Relaxed crystal structures

Cs2HfCl6 (Fm-3m), relaxed in r2SCAN:
{"group": "Fm-3m", "cell": {"a": 10.493}, "sites": [["Cs", "8c", 0.25, 0.25, 0.25], ["Hf", "4a", 0, 0, 0], ["Cl", "24e", 0.2342, 0, 0]]}

CsKMg2Cl6 (P-6m2), relaxed in r2SCAN+rVV10:
{"group": "P-6m2", "cell": {"a": 7.046, "c": 6.1}, "sites": [["Cs", "1d", "1/3", "2/3", 0.5], ["K", "1e", "2/3", "1/3", 0], ["Mg", "2g", 0, 0, 0.2503], ["Cl", "3j", 0.1606, 0.8394, 0], ["Cl", "3k", 0.8387, 0.1613, 0.5]]}

CsMgCl3 (R-3m), relaxed in r2SCAN+rVV10:
{"group": "R-3m", "cell": {"a": 7.194, "c": 26.912}, "sites": [["Cs", "3a", 0, 0, 0], ["Cs", "6c", 0, 0, 0.2189], ["Mg", "3b", 0, 0, 0.5], ["Mg", "6c", 0, 0, 0.3841], ["Cl", "9e", 0.5, 0, 0], ["Cl", "18h", 0.1762, 0.8238, 0.1095]]}
